Relaxed structures from a DFT study of N at the Σ5 (001) twist grain boundary in fcc Rh

They can include metastable forms and reference structures, such as a clean host or a free molecule. Learned potentials proposed many of the starting structures, and made any amorphous part.

A periodic cell (NRh150), relaxed in r2SCAN with the first 20 atoms held:
151
Lattice="6.0093 6.0093 0 -6.0093 6.0093 0 -1.7949 2.9904 29.013" pbc="T T T"
Rh 1.199 3.612 0.053
Rh 1.199 9.621 0.053
Rh -1.803 6.61 1.849
Rh 4.206 6.611 1.849
Rh 0.623 1.818 2.097
Rh -0.586 4.186 2.097
Rh -4.228 5.393 2.096
Rh 1.781 5.392 2.096
Rh 0.623 7.827 2.097
Rh -3.02 9.035 2.098
Rh 2.989 9.035 2.098
Rh -0.586 10.195 2.097
Rh -1.814 4.178 28.816
Rh -4.18 5.386 28.814
Rh -3.021 7.82 28.818
Rh 2.988 7.82 28.818
Rh -5.389 9.029 28.817
Rh 0.62 9.029 28.817
Rh -1.814 10.187 28.816
Rh -4.18 11.394 28.814
Rh -1.206 2.394 3.908
Rh 1.203 3.609 3.948
Rh -2.401 4.826 3.911
Rh 3.609 4.826 3.911
Rh -0.014 6.016 3.909
Rh -3.595 7.21 3.909
Rh 2.414 7.21 3.91
Rh -1.206 8.404 3.908
Rh 1.202 9.619 3.948
Rh -0.013 12.025 3.91
Rh 0.598 1.804 5.82
Rh -0.608 4.218 5.815
Rh -4.205 5.424 5.822
Rh 1.805 5.425 5.82
Rh -1.803 6.618 5.818
Rh 4.208 6.616 5.817
Rh 0.599 7.812 5.819
Rh -3 9.019 5.818
Rh 3.012 9.019 5.815
Rh -0.61 10.224 5.817
Rh -1.196 2.414 7.71
Rh 1.195 3.62 7.716
Rh -2.409 4.817 7.711
Rh -0.001 6.023 7.715
Rh -3.601 7.228 7.715
Rh 2.409 7.225 7.713
Rh -1.199 8.424 7.71
Rh 1.196 9.624 7.716
Rh -2.412 10.822 7.713
Rh -0.001 12.028 7.712
Rh -0.601 4.233 9.611
Rh -4.211 5.41 9.6
Rh 1.797 5.426 9.611
Rh -1.81 6.62 9.614
Rh 4.204 6.622 9.605
Rh -5.401 7.822 9.609
Rh 0.606 7.829 9.614
Rh -3.013 9.031 9.616
Rh 3.008 9.03 9.598
Rh -0.604 10.237 9.615
Rh -1.205 2.431 11.479
Rh 1.194 3.631 11.508
Rh -2.42 4.833 11.527
Rh 0.004 6.022 11.521
Rh -3.613 7.206 11.511
Rh 2.392 7.231 11.512
Rh -1.201 8.424 11.476
Rh 1.209 9.649 11.517
Rh -2.423 10.862 11.498
Rh 0.018 12.037 11.509
Rh -1.78 6.625 13.35
Rh 4.212 6.691 13.315
Rh 0.593 7.844 13.34
Rh -3.048 9.004 13.313
Rh 3.014 9.02 13.349
Rh -0.572 10.28 13.345
Rh -0.628 4.199 13.353
Rh -5.423 7.85 13.355
Rh -4.199 5.428 13.611
Rh 1.751 5.462 13.567
N -2.022 10.016 14.694
Rh -1.205 2.353 15.406
Rh -1.183 8.399 15.464
Rh -2.372 11.878 15.599
Rh 0 4.809 15.667
Rh -2.417 5.972 15.659
Rh -4.79 7.179 15.673
Rh 1.231 7.171 15.651
Rh -3.716 9.578 15.704
Rh 2.403 9.596 15.668
Rh 0.102 10.825 15.719
Rh -1.795 4.164 17.486
Rh -4.189 5.378 17.539
Rh 1.795 5.39 17.54
Rh -0.598 6.599 17.492
Rh -2.999 7.774 17.529
Rh 3.034 7.77 17.466
Rh -5.434 8.982 17.512
Rh 0.622 8.969 17.514
Rh -0.602 12.612 17.502
Rh -1.782 10.176 17.563
Rh -1.216 2.373 19.415
Rh -0.005 4.774 19.409
Rh -2.384 5.985 19.406
Rh -4.813 7.193 19.41
Rh 1.211 7.189 19.408
Rh -1.188 8.379 19.416
Rh -3.602 9.583 19.409
Rh 2.414 9.586 19.413
Rh 0.001 10.791 19.412
Rh -2.397 12.001 19.406
Rh -1.802 4.186 21.304
Rh -4.203 5.385 21.3
Rh 1.807 5.386 21.308
Rh -0.587 6.588 21.311
Rh -3 7.781 21.301
Rh 3.006 7.785 21.306
Rh -5.407 8.997 21.301
Rh 0.604 8.996 21.308
Rh -1.805 10.194 21.303
Rh -0.594 12.598 21.309
Rh 0.011 4.787 23.203
Rh -2.396 5.986 23.203
Rh -4.803 7.197 23.197
Rh 1.206 7.199 23.202
Rh -7.214 8.393 23.199
Rh -1.204 8.395 23.198
Rh -3.603 9.592 23.198
Rh 2.407 9.598 23.202
Rh 0.008 10.8 23.202
Rh -2.401 11.993 23.203
Rh -1.789 4.193 25.095
Rh -4.204 5.402 25.096
Rh -0.598 6.596 25.095
Rh -3 7.79 25.093
Rh 3.01 7.79 25.094
Rh -5.413 8.996 25.097
Rh 0.597 8.997 25.096
Rh -1.79 10.201 25.095
Rh -4.205 11.41 25.096
Rh -0.598 12.605 25.092
Rh 0 4.81 27.005
Rh -2.387 6.003 27.004
Rh -4.817 7.196 27.004
Rh 1.192 7.196 27.004
Rh -7.203 8.387 27.006
Rh -1.194 8.389 27.005
Rh -3.601 9.603 26.966
Rh 2.408 9.603 26.966
Rh 0.001 10.82 27.004
Rh -2.387 12.012 27.003

A periodic cell (NRh150), relaxed in r2SCAN with the first 20 atoms held:
151
Lattice="6.0093 6.0093 0 -6.0093 6.0093 0 -1.7949 2.9904 29.013" pbc="T T T"
Rh 1.199 3.612 0.053
Rh 1.199 9.621 0.053
Rh -1.803 6.61 1.849
Rh 4.206 6.611 1.849
Rh 0.623 1.818 2.097
Rh -0.586 4.186 2.097
Rh -4.228 5.393 2.096
Rh 1.781 5.392 2.096
Rh 0.623 7.827 2.097
Rh -3.02 9.035 2.098
Rh 2.989 9.035 2.098
Rh -0.586 10.195 2.097
Rh -1.814 4.178 28.816
Rh -4.18 5.386 28.814
Rh -3.021 7.82 28.818
Rh 2.988 7.82 28.818
Rh -5.389 9.029 28.817
Rh 0.62 9.029 28.817
Rh -1.814 10.187 28.816
Rh -4.18 11.394 28.814
Rh -1.209 2.39 3.908
Rh 1.2 3.606 3.949
Rh -2.403 4.821 3.91
Rh 3.606 4.821 3.911
Rh -0.017 6.012 3.909
Rh -3.598 7.206 3.91
Rh 2.411 7.205 3.911
Rh -1.21 8.4 3.907
Rh 1.2 9.615 3.946
Rh -0.017 12.02 3.91
Rh 0.594 1.795 5.816
Rh -0.617 4.205 5.818
Rh -4.212 5.415 5.82
Rh 1.798 5.414 5.821
Rh -1.809 6.606 5.818
Rh 4.201 6.609 5.817
Rh 0.592 7.803 5.816
Rh -3.002 9.01 5.817
Rh 3.003 9.011 5.815
Rh -0.616 10.216 5.818
Rh -1.205 2.403 7.71
Rh 1.187 3.604 7.715
Rh -2.424 4.801 7.712
Rh -0.01 6.007 7.714
Rh -3.609 7.215 7.714
Rh 2.397 7.217 7.712
Rh -1.205 8.408 7.71
Rh 1.183 9.614 7.718
Rh -2.418 10.811 7.713
Rh -0.008 12.017 7.712
Rh -0.611 4.214 9.61
Rh -4.223 5.404 9.611
Rh 1.803 5.406 9.6
Rh -1.818 6.601 9.61
Rh 4.192 6.614 9.593
Rh -5.419 7.809 9.61
Rh 0.593 7.805 9.619
Rh -3.024 9.012 9.614
Rh 2.98 9.015 9.611
Rh -0.617 10.221 9.614
Rh -1.231 2.401 11.479
Rh 1.186 3.623 11.51
Rh -2.425 4.8 11.507
Rh 0.005 6.002 11.511
Rh -3.648 7.187 11.498
Rh 2.381 7.191 11.526
Rh -1.213 8.414 11.476
Rh 1.192 9.62 11.523
Rh -2.434 10.824 11.515
Rh -0.02 12.007 11.513
Rh -1.789 6.565 13.317
Rh -5.486 7.82 13.314
Rh 0.589 7.836 13.348
Rh -3.064 9.04 13.342
Rh -0.631 10.206 13.341
Rh -0.634 4.191 13.353
Rh 4.201 6.618 13.35
Rh 3.015 8.986 13.352
Rh -4.261 5.353 13.569
Rh 1.785 5.413 13.612
N -2.809 7.587 14.693
Rh -1.155 2.391 15.403
Rh -1.192 8.423 15.465
Rh -4.67 7.228 15.596
Rh 0.027 4.815 15.677
Rh -2.372 5.888 15.705
Rh 1.233 7.186 15.655
Rh 2.399 9.602 15.665
Rh -3.621 9.705 15.717
Rh 0.037 10.835 15.655
Rh -2.389 12.006 15.666
Rh -1.777 4.166 17.51
Rh -4.192 5.389 17.54
Rh 1.829 5.415 17.538
Rh -0.566 6.605 17.528
Rh 3.042 7.808 17.486
Rh -5.405 8.999 17.505
Rh 0.609 9.004 17.493
Rh -1.765 10.224 17.513
Rh -0.562 12.637 17.464
Rh -2.971 7.821 17.565
Rh -1.176 2.376 19.415
Rh 0.012 4.791 19.408
Rh -2.376 6.002 19.409
Rh -4.794 7.205 19.407
Rh 1.224 7.218 19.407
Rh -1.171 8.413 19.416
Rh -3.584 9.605 19.411
Rh 2.434 9.598 19.408
Rh 0.016 10.814 19.405
Rh -2.379 12.017 19.413
Rh -1.79 4.197 21.301
Rh -4.188 5.401 21.308
Rh 1.824 5.401 21.3
Rh -0.574 6.603 21.305
Rh -2.985 7.798 21.303
Rh 3.021 7.799 21.305
Rh -5.392 9.009 21.304
Rh 0.619 9.016 21.306
Rh -1.789 10.209 21.307
Rh -0.578 12.609 21.311
Rh 0.023 4.801 23.196
Rh -2.385 5.995 23.201
Rh -4.792 7.208 23.203
Rh 1.215 7.212 23.203
Rh -7.201 8.405 23.199
Rh -1.194 8.405 23.198
Rh -3.592 9.605 23.199
Rh 2.42 9.607 23.201
Rh 0.02 10.81 23.203
Rh -2.391 12.004 23.205
Rh -1.782 4.2 25.096
Rh -4.196 5.409 25.096
Rh -0.59 6.602 25.093
Rh -2.99 7.797 25.093
Rh 3.018 7.798 25.093
Rh -5.404 9.004 25.094
Rh 0.604 9.003 25.097
Rh -1.783 10.21 25.096
Rh -4.197 11.419 25.096
Rh -0.59 12.612 25.093
Rh 0.004 4.813 27.004
Rh -2.382 6.007 27.003
Rh -4.813 7.199 27.003
Rh 1.196 7.199 27.004
Rh -7.199 8.392 27.005
Rh -1.191 8.392 27.005
Rh -3.598 9.607 26.966
Rh 2.412 9.607 26.966
Rh 0.004 10.823 27.004
Rh -2.383 12.016 27.004

A periodic cell (NRh150), relaxed in r2SCAN with the first 20 atoms held:
151
Lattice="6.0093 6.0093 0 -6.0093 6.0093 0 -1.7949 2.9904 29.013" pbc="T T T"
Rh 1.199 3.612 0.053
Rh 1.199 9.621 0.053
Rh -1.803 6.61 1.849
Rh 4.206 6.611 1.849
Rh 0.623 1.818 2.097
Rh -0.586 4.186 2.097
Rh -4.228 5.393 2.096
Rh 1.781 5.392 2.096
Rh 0.623 7.827 2.097
Rh -3.02 9.035 2.098
Rh 2.989 9.035 2.098
Rh -0.586 10.195 2.097
Rh -1.814 4.178 28.816
Rh -4.18 5.386 28.814
Rh -3.021 7.82 28.818
Rh 2.988 7.82 28.818
Rh -5.389 9.029 28.817
Rh 0.62 9.029 28.817
Rh -1.814 10.187 28.816
Rh -4.18 11.394 28.814
Rh -1.205 2.395 3.908
Rh 1.203 3.61 3.949
Rh -2.4 4.826 3.909
Rh 3.61 4.825 3.909
Rh -0.013 6.016 3.911
Rh -3.594 7.21 3.911
Rh 2.415 7.209 3.908
Rh -1.205 8.402 3.908
Rh 1.204 9.618 3.948
Rh -0.012 12.025 3.91
Rh 0.599 1.803 5.816
Rh -0.608 4.219 5.818
Rh -4.204 5.424 5.82
Rh 1.806 5.423 5.822
Rh -1.801 6.619 5.823
Rh 4.209 6.616 5.817
Rh 0.604 7.811 5.817
Rh -2.998 9.017 5.816
Rh 3.014 9.02 5.815
Rh -0.608 10.222 5.814
Rh -1.194 2.414 7.708
Rh 1.197 3.617 7.717
Rh -2.411 4.813 7.716
Rh 0.001 6.022 7.716
Rh -3.601 7.226 7.713
Rh 2.416 7.228 7.711
Rh -1.195 8.426 7.716
Rh 1.2 9.624 7.715
Rh -2.409 10.823 7.709
Rh -0.002 12.027 7.71
Rh -0.601 4.226 9.611
Rh -4.225 5.427 9.607
Rh 1.812 5.431 9.606
Rh -1.81 6.616 9.607
Rh 4.213 6.62 9.609
Rh -5.404 7.819 9.615
Rh 0.618 7.826 9.614
Rh -3.005 9.028 9.608
Rh 2.998 9.036 9.612
Rh -0.594 10.233 9.607
Rh -1.213 2.41 11.478
Rh 1.22 3.632 11.457
Rh -2.43 4.827 11.506
Rh 0.003 6.038 11.489
Rh -3.61 7.207 11.514
Rh 2.405 7.209 11.526
Rh -1.187 8.431 11.48
Rh 1.208 9.644 11.533
Rh -2.383 10.849 11.505
Rh 0.027 12.051 11.553
Rh -0.712 4.233 13.316
Rh -1.789 6.63 13.342
Rh -2.904 8.992 13.302
Rh 4.232 6.638 13.366
Rh 0.585 7.838 13.362
Rh -5.38 7.94 13.421
Rh 3.004 9.001 13.351
Rh -0.602 10.224 13.352
Rh 1.822 5.408 13.549
Rh -4.209 5.444 13.612
N 0.983 3.792 14.325
Rh -1.252 2.335 15.446
Rh -1.191 8.379 15.405
Rh -0.039 4.803 15.708
Rh -2.413 5.959 15.665
Rh -4.795 7.117 15.703
Rh 1.23 7.182 15.668
Rh -3.576 9.54 15.675
Rh 2.379 9.609 15.665
Rh 0.012 10.799 15.671
Rh -2.408 11.973 15.679
Rh -1.807 4.166 17.512
Rh -4.204 5.366 17.538
Rh 1.81 5.384 17.542
Rh -0.605 6.602 17.506
Rh -2.982 7.782 17.509
Rh 3.014 7.787 17.497
Rh -5.426 8.955 17.521
Rh 0.587 8.976 17.491
Rh -1.792 10.168 17.502
Rh -0.609 12.585 17.505
Rh -1.202 2.373 19.41
Rh -0.006 4.778 19.405
Rh -2.392 5.986 19.41
Rh -4.805 7.185 19.411
Rh 1.199 7.188 19.402
Rh -1.199 8.398 19.421
Rh -3.603 9.58 19.405
Rh 2.409 9.575 19.409
Rh 0.006 10.789 19.422
Rh -2.394 11.989 19.406
Rh -1.805 4.18 21.304
Rh -4.203 5.386 21.306
Rh 1.804 5.385 21.306
Rh -0.593 6.587 21.306
Rh -3.001 7.784 21.305
Rh 3.009 7.779 21.302
Rh -5.407 8.996 21.303
Rh 0.605 8.992 21.306
Rh -1.804 10.194 21.304
Rh -0.592 12.599 21.309
Rh 0.007 4.787 23.201
Rh -2.401 5.982 23.2
Rh -4.804 7.199 23.203
Rh 1.205 7.196 23.202
Rh -7.213 8.392 23.199
Rh -1.205 8.392 23.198
Rh -3.603 9.596 23.199
Rh 2.408 9.592 23.201
Rh 0.01 10.797 23.203
Rh -2.4 11.992 23.201
Rh -1.79 4.192 25.095
Rh -4.205 5.401 25.095
Rh -0.598 6.594 25.094
Rh -2.998 7.789 25.093
Rh 3.01 7.789 25.096
Rh -5.413 8.995 25.095
Rh 0.596 8.995 25.095
Rh -1.79 10.201 25.095
Rh -4.205 11.41 25.096
Rh -0.599 12.604 25.092
Rh 0 4.809 27.004
Rh -2.386 6.002 27.003
Rh -4.817 7.196 27.003
Rh 1.192 7.196 27.004
Rh -7.203 8.387 27.006
Rh -1.194 8.387 27.005
Rh -3.601 9.603 26.966
Rh 2.408 9.604 26.967
Rh 0 10.819 27.004
Rh -2.386 12.011 27.003

A periodic cell (NRh150), relaxed in r2SCAN with the first 20 atoms held:
151
Lattice="6.0093 6.0093 0 -6.0093 6.0093 0 -1.7949 2.9904 29.013" pbc="T T T"
Rh 1.199 3.612 0.053
Rh 1.199 9.621 0.053
Rh -1.803 6.61 1.849
Rh 4.206 6.611 1.849
Rh 0.623 1.818 2.097
Rh -0.586 4.186 2.097
Rh -4.228 5.393 2.096
Rh 1.781 5.392 2.096
Rh 0.623 7.827 2.097
Rh -3.02 9.035 2.098
Rh 2.989 9.035 2.098
Rh -0.586 10.195 2.097
Rh -1.814 4.178 28.816
Rh -4.18 5.386 28.814
Rh -3.021 7.82 28.818
Rh 2.988 7.82 28.818
Rh -5.389 9.029 28.817
Rh 0.62 9.029 28.817
Rh -1.814 10.187 28.816
Rh -4.18 11.394 28.814
Rh -1.209 2.391 3.908
Rh 1.199 3.606 3.949
Rh -2.403 4.822 3.911
Rh 3.605 4.822 3.911
Rh -0.017 6.013 3.908
Rh -3.599 7.207 3.909
Rh 2.412 7.206 3.91
Rh -1.21 8.4 3.907
Rh 1.199 9.615 3.947
Rh -0.017 12.023 3.911
Rh 0.591 1.797 5.823
Rh -0.614 4.212 5.816
Rh -4.213 5.416 5.821
Rh 1.799 5.417 5.821
Rh -1.811 6.612 5.816
Rh 4.202 6.609 5.818
Rh 0.593 7.806 5.817
Rh -3.008 9.012 5.818
Rh 3.008 9.012 5.814
Rh -0.617 10.217 5.815
Rh -1.208 2.405 7.716
Rh 1.183 3.608 7.72
Rh -2.419 4.805 7.712
Rh -0.011 6.015 7.711
Rh -3.61 7.216 7.717
Rh 2.399 7.218 7.71
Rh -1.206 8.414 7.708
Rh 1.187 9.614 7.713
Rh -2.421 10.812 7.713
Rh -0.01 12.017 7.713
Rh -0.616 4.224 9.615
Rh -4.225 5.391 9.606
Rh 1.781 5.42 9.606
Rh -1.826 6.604 9.607
Rh 4.192 6.61 9.604
Rh -5.414 7.804 9.612
Rh 0.591 7.819 9.614
Rh -3.024 9.016 9.612
Rh 2.988 9.022 9.608
Rh -0.609 10.22 9.614
Rh -1.222 2.419 11.481
Rh 1.174 3.609 11.491
Rh -2.431 4.815 11.532
Rh 0 6.012 11.526
Rh -3.625 7.18 11.506
Rh 2.373 7.229 11.505
Rh -1.209 8.403 11.479
Rh -2.428 10.837 11.455
Rh 0.004 12.016 11.515
Rh 1.17 9.642 11.556
Rh 4.226 6.71 13.304
Rh -5.428 7.83 13.344
Rh -3.027 8.902 13.31
Rh -0.623 4.191 13.361
Rh -1.793 6.608 13.354
Rh 0.574 7.84 13.366
Rh 2.999 9.014 13.351
Rh -0.73 10.244 13.422
Rh -4.247 5.404 13.614
Rh 1.801 5.426 13.551
N -2.596 10.596 14.329
Rh -1.175 2.405 15.408
Rh -1.141 8.354 15.45
Rh 0.022 4.825 15.672
Rh -2.404 5.975 15.666
Rh -4.765 7.189 15.663
Rh 1.241 7.195 15.676
Rh -3.611 9.563 15.701
Rh 2.415 9.616 15.67
Rh 0.087 10.818 15.706
Rh -2.332 12.043 15.677
Rh -1.773 4.181 17.491
Rh -4.171 5.4 17.54
Rh 1.82 5.404 17.542
Rh -0.583 6.609 17.496
Rh -2.972 7.799 17.512
Rh 3.044 7.814 17.505
Rh -5.403 9 17.508
Rh 0.629 8.994 17.506
Rh -1.753 10.186 17.519
Rh -0.576 12.631 17.51
Rh -1.193 2.393 19.421
Rh 0.015 4.795 19.401
Rh -2.371 6.004 19.409
Rh -4.79 7.211 19.412
Rh 1.225 7.209 19.407
Rh -1.177 8.401 19.411
Rh -3.582 9.599 19.405
Rh 2.426 9.612 19.422
Rh 0.017 10.808 19.409
Rh -2.376 12.01 19.406
Rh -1.786 4.201 21.305
Rh -4.189 5.403 21.306
Rh 1.821 5.398 21.306
Rh -0.574 6.603 21.307
Rh -2.983 7.798 21.305
Rh 3.021 7.799 21.303
Rh -5.392 9.01 21.302
Rh 0.615 9.011 21.305
Rh -1.791 10.208 21.304
Rh -0.578 12.612 21.31
Rh 0.021 4.799 23.202
Rh -2.386 5.997 23.204
Rh -4.792 7.208 23.2
Rh 1.217 7.209 23.201
Rh -7.202 8.405 23.198
Rh -1.192 8.405 23.199
Rh -3.591 9.605 23.199
Rh 2.417 9.607 23.201
Rh 0.019 10.81 23.203
Rh -2.389 12.005 23.202
Rh -1.782 4.2 25.095
Rh -4.197 5.409 25.095
Rh -0.591 6.602 25.094
Rh -2.992 7.798 25.094
Rh 3.019 7.797 25.093
Rh -5.405 9.005 25.097
Rh 0.605 9.004 25.095
Rh -1.783 10.209 25.095
Rh -4.197 11.418 25.096
Rh -0.59 12.613 25.093
Rh 0.004 4.814 27.005
Rh -2.383 6.007 27.004
Rh -4.814 7.2 27.004
Rh 1.196 7.2 27.004
Rh -7.2 8.392 27.006
Rh -1.19 8.392 27.005
Rh -3.597 9.607 26.966
Rh 2.412 9.607 26.966
Rh 0.005 10.823 27.004
Rh -2.382 12.015 27.003

A periodic cell (NRh150), relaxed in r2SCAN with the first 20 atoms held:
151
Lattice="6.0093 6.0093 0 -6.0093 6.0093 0 -1.7949 2.9904 29.013" pbc="T T T"
Rh 1.199 3.612 0.053
Rh 1.199 9.621 0.053
Rh -1.803 6.61 1.849
Rh 4.206 6.611 1.849
Rh 0.623 1.818 2.097
Rh -0.586 4.186 2.097
Rh -4.228 5.393 2.096
Rh 1.781 5.392 2.096
Rh 0.623 7.827 2.097
Rh -3.02 9.035 2.098
Rh 2.989 9.035 2.098
Rh -0.586 10.195 2.097
Rh -1.814 4.178 28.816
Rh -4.18 5.386 28.814
Rh -3.021 7.82 28.818
Rh 2.988 7.82 28.818
Rh -5.389 9.029 28.817
Rh 0.62 9.029 28.817
Rh -1.814 10.187 28.816
Rh -4.18 11.394 28.814
Rh -1.208 2.394 3.907
Rh 1.202 3.609 3.948
Rh -2.402 4.825 3.909
Rh 3.607 4.824 3.909
Rh -0.015 6.015 3.909
Rh -3.596 7.21 3.91
Rh 2.413 7.208 3.909
Rh -1.207 8.402 3.906
Rh 1.202 9.618 3.947
Rh -0.015 12.024 3.909
Rh 0.596 1.801 5.815
Rh -0.613 4.214 5.815
Rh -4.207 5.422 5.82
Rh 1.801 5.421 5.821
Rh -1.805 6.615 5.817
Rh 4.204 6.615 5.815
Rh 0.597 7.809 5.816
Rh -3 9.018 5.814
Rh 3.008 9.017 5.814
Rh -0.61 10.223 5.816
Rh -1.202 2.412 7.706
Rh 1.19 3.615 7.713
Rh -2.417 4.811 7.711
Rh -0.006 6.018 7.713
Rh -3.604 7.227 7.711
Rh 2.405 7.223 7.712
Rh -1.199 8.421 7.709
Rh 1.192 9.624 7.714
Rh -2.414 10.818 7.709
Rh -0.004 12.028 7.709
Rh -0.608 4.221 9.607
Rh -4.217 5.421 9.607
Rh 1.798 5.42 9.607
Rh -1.813 6.614 9.602
Rh 4.199 6.617 9.602
Rh -5.412 7.821 9.606
Rh 0.603 7.822 9.609
Rh -3.022 9.029 9.605
Rh 2.992 9.026 9.608
Rh -0.607 10.24 9.607
Rh -1.211 2.409 11.486
Rh 1.198 3.626 11.516
Rh -2.428 4.821 11.51
Rh 0.006 6.013 11.505
Rh -3.63 7.218 11.505
Rh 2.401 7.208 11.512
Rh -1.217 8.44 11.466
Rh 1.204 9.651 11.513
Rh -2.419 10.839 11.515
Rh 0.004 12.033 11.524
Rh -0.633 4.199 13.314
Rh -1.809 6.644 13.272
Rh 0.588 7.858 13.277
Rh -3.008 9.014 13.331
Rh -0.622 10.227 13.337
Rh 4.22 6.638 13.352
Rh -5.426 7.845 13.356
Rh 3.011 9.001 13.35
Rh -4.212 5.419 13.594
Rh 1.807 5.415 13.559
Rh -1.2 8.472 15.335
Rh -1.203 2.386 15.395
Rh 0.043 4.739 15.632
Rh -2.465 5.954 15.611
Rh 1.329 7.207 15.579
N -0.58 6.633 15.694
Rh -4.786 7.192 15.659
Rh -3.614 9.605 15.661
Rh 2.403 9.612 15.675
Rh 0.049 10.824 15.66
Rh -2.389 11.948 15.651
Rh -1.798 4.142 17.521
Rh -4.185 5.4 17.527
Rh 1.85 5.373 17.546
Rh -3.016 7.81 17.518
Rh 3.031 7.782 17.49
Rh -5.414 8.991 17.498
Rh 0.622 9.013 17.513
Rh -1.776 10.175 17.49
Rh -0.591 12.61 17.482
Rh -0.592 6.605 17.623
Rh -1.184 2.376 19.413
Rh 0.009 4.766 19.418
Rh -2.403 5.985 19.423
Rh -4.805 7.192 19.414
Rh 1.227 7.199 19.414
Rh -1.194 8.412 19.42
Rh -3.591 9.589 19.413
Rh 2.419 9.586 19.407
Rh 0.001 10.8 19.405
Rh -2.379 12.004 19.406
Rh -1.8 4.183 21.311
Rh -4.196 5.391 21.305
Rh 1.816 5.39 21.31
Rh -0.584 6.593 21.308
Rh -2.996 7.791 21.31
Rh 3.015 7.786 21.305
Rh -5.4 8.999 21.309
Rh 0.613 9.005 21.308
Rh -1.796 10.2 21.305
Rh -0.585 12.601 21.309
Rh 0.016 4.793 23.203
Rh -2.393 5.987 23.203
Rh -4.798 7.2 23.205
Rh 1.21 7.204 23.203
Rh -7.208 8.397 23.202
Rh -1.199 8.397 23.199
Rh -3.597 9.599 23.202
Rh 2.412 9.599 23.201
Rh 0.013 10.801 23.206
Rh -2.394 11.999 23.206
Rh -1.786 4.195 25.097
Rh -4.201 5.402 25.098
Rh -0.595 6.598 25.094
Rh -2.995 7.791 25.095
Rh 3.014 7.793 25.097
Rh -5.408 8.999 25.098
Rh 0.6 8.998 25.097
Rh -1.788 10.204 25.099
Rh -4.202 11.414 25.098
Rh -0.594 12.606 25.094
Rh 0.003 4.812 27.005
Rh -2.384 6.003 27.005
Rh -4.815 7.197 27.004
Rh 1.193 7.198 27.005
Rh -7.201 8.389 27.006
Rh -1.193 8.389 27.007
Rh -3.6 9.604 26.966
Rh 2.41 9.604 26.967
Rh 0.002 10.82 27.005
Rh -2.385 12.013 27.004
